Relaxed structures: P-3m1 Ta2C(10-10) on P63mc AlN(10-10)

1 cell of Ta2C(10-10) on 1 of AlN(10-10), with [1-210] along [1-210]; the film is strained by +0.7% and +0.0% in the plane and −0.4% along its normal. The learned potential PET-MAD placed the film on the substrate, for up to three pairs of terminations. DFT then relaxed up to 6 Å on each side of the interface, with the rest of the substrate held and the rest of the film rigid, and the same atoms of each slab alone.

The slab of P63mc AlN(10-10) alone (14 Al and 14 N atoms), relaxed in r2SCAN+rVV10:
28
Lattice="3.1016 0 0 0 4.9718 0 0 0 30.24" pbc="T T F"
N 3.1 3.088 6.668
Al 3.099 4.838 6.864
Al 1.55 2.504 7.434
N 1.548 0.605 7.497
N 1.55 3.065 9.307
Al 1.55 4.949 9.343
N 3.1 0.586 10.194
Al 3.1 2.49 10.19
N 0 3.066 11.988
Al 0 4.963 11.988
N 1.551 0.58 12.883
Al 1.551 2.478 12.883
N 1.551 3.066 14.674
Al 1.551 4.963 14.674
N 0 0.58 15.57
Al 0 2.478 15.57
N 0 3.066 17.36
Al 0 4.963 17.36
N 1.551 0.58 18.256
Al 1.551 2.478 18.256
Al 1.551 0.005 20.062
N 1.551 3.073 20.05
N 0.001 0.583 20.942
Al 0.001 2.468 20.908
N 0.001 3.096 22.744
Al 0 0.024 22.818
Al 1.551 2.356 23.384
N 1.551 0.607 23.584

The strained slab of P-3m1 Ta2C(10-10) alone (5 C and 10 Ta atoms), relaxed in r2SCAN+rVV10:
15
Lattice="3.1016 0 0 0 4.9718 0 0 0 25.6" pbc="T T F"
Ta 1.547 0.378 6.678
Ta 3.098 2.749 7.482
C 1.547 4.042 8.345
Ta 3.098 0.345 9.252
Ta 1.547 2.816 10.148
C 3.098 4.067 11.051
Ta 1.547 0.36 11.936
Ta 3.097 2.792 12.829
C 1.547 4.061 13.721
Ta 3.097 0.349 14.624
Ta 1.546 2.786 15.467
C 3.098 4.046 16.411
Ta 1.547 0.288 17.35
Ta 3.096 2.848 18.189
C 1.547 3.921 18.911

The interface (14 Al, 5 C, 14 N and 10 Ta atoms), relaxed in r2SCAN+rVV10:
43
Lattice="3.1016 0 0 0 4.9718 0 0 0 44.8" pbc="T T F"
N 3.1 3.088 7.092
Al 3.099 4.838 7.288
N 1.548 0.605 7.921
Al 1.55 2.504 7.858
N 1.55 3.065 9.731
Al 1.55 4.949 9.767
N 3.1 0.586 10.618
Al 3.1 2.49 10.614
N 0 3.066 12.412
Al 0 4.963 12.412
N 1.551 0.58 13.308
Al 1.551 2.478 13.308
N 1.551 3.066 15.098
Al 1.551 4.963 15.098
N 0 0.58 15.994
Al 0 2.478 15.994
N 0 3.066 17.784
Al 0 4.963 17.784
N 1.551 0.58 18.68
Al 1.551 2.478 18.68
Al 1.551 4.949 20.443
N 1.551 3.057 20.497
N 0 0.579 21.31
Al 0 2.473 21.435
Al 0 4.911 23.025
N 0 3.038 23.261
N 1.551 0.528 24.014
Al 1.551 2.425 24.333
Ta 0 4.914 25.628
C 1.551 3.514 26.21
Ta 0.001 2.293 27.139
Ta 1.551 4.772 28.163
C 0.001 3.497 29.012
Ta 1.552 2.243 29.882
Ta 0.001 4.746 30.817
C 1.551 3.478 31.709
Ta 0.001 2.207 32.601
Ta 1.551 4.722 33.525
C 0.002 3.472 34.412
Ta 1.552 2.155 35.222
Ta 0.003 4.639 36.248
C 1.556 3.392 37.151
Ta 0.005 2.134 37.714

The strained slab of P-3m1 Ta2C(10-10) alone (5 C and 10 Ta atoms), relaxed in r2SCAN+rVV10:
15
Lattice="3.1016 0 0 0 4.9718 0 0 0 25.6" pbc="T T F"
Ta 0.003 4.723 6.756
C 1.554 3.44 7.341
Ta 0.003 2.213 8.246
Ta 1.554 4.687 9.263
C 0.003 3.379 10.105
Ta 1.554 2.122 10.978
Ta 0.003 4.635 11.909
C 1.554 3.366 12.802
Ta 0.004 2.096 13.693
Ta 1.554 4.611 14.617
C 0.004 3.361 15.504
Ta 1.554 2.043 16.314
Ta 0.006 4.528 17.34
C 1.558 3.281 18.243
Ta 0.008 2.023 18.806

The interface (14 Al, 5 C, 14 N and 10 Ta atoms), relaxed in r2SCAN+rVV10:
43
Lattice="3.1016 0 0 0 4.9718 0 0 0 44.8" pbc="T T F"
N 3.1 3.088 7.045
Al 3.099 4.838 7.241
Al 1.55 2.504 7.811
N 1.548 0.605 7.875
N 1.55 3.065 9.685
Al 1.55 4.949 9.721
N 3.1 0.586 10.571
Al 3.1 2.49 10.567
N 0 3.066 12.365
Al 0 4.963 12.365
N 1.551 0.58 13.261
Al 1.551 2.478 13.261
N 1.551 3.066 15.051
Al 1.551 4.963 15.051
N 0 0.58 15.947
Al 0 2.478 15.947
N 0 3.066 17.738
Al 0 4.963 17.738
N 1.551 0.58 18.633
Al 1.551 2.478 18.633
N 1.551 3.067 20.412
Al 1.551 4.963 20.436
Al 0 2.479 21.3
N 0 0.582 21.35
N 0 3.084 23.06
Al 0 0.015 23.162
N 1.551 0.647 24.094
Al 1.551 2.556 24.082
C 0 3.492 25.536
Ta 1.551 4.823 26.036
Ta 0 2.345 27.206
C 1.551 3.584 28.067
Ta 0 4.832 28.947
Ta 1.551 2.328 29.902
C 0 3.606 30.768
Ta 1.551 4.876 31.659
Ta 0 2.337 32.553
C 1.554 3.606 33.448
Ta 0.003 4.856 34.322
Ta 1.553 2.356 35.25
C 0.003 3.631 36.123
Ta 1.556 4.912 36.994
Ta 0.001 2.34 37.798

The strained slab of P-3m1 Ta2C(10-10) alone (5 C and 10 Ta atoms), relaxed in r2SCAN+rVV10:
15
Lattice="3.1016 0 0 0 4.9718 0 0 0 25.6" pbc="T T F"
C 0 3.614 6.673
Ta 1.551 4.72 7.372
Ta 0 2.323 8.25
C 1.551 3.538 9.179
Ta 0 4.816 10.093
Ta 1.551 2.304 10.985
C 0 3.565 11.88
Ta 1.551 4.835 12.771
Ta 0 2.296 13.665
C 1.553 3.565 14.56
Ta 0.003 4.814 15.434
Ta 1.553 2.315 16.361
C 0.003 3.59 17.234
Ta 1.556 4.871 18.106
Ta 0 2.299 18.91
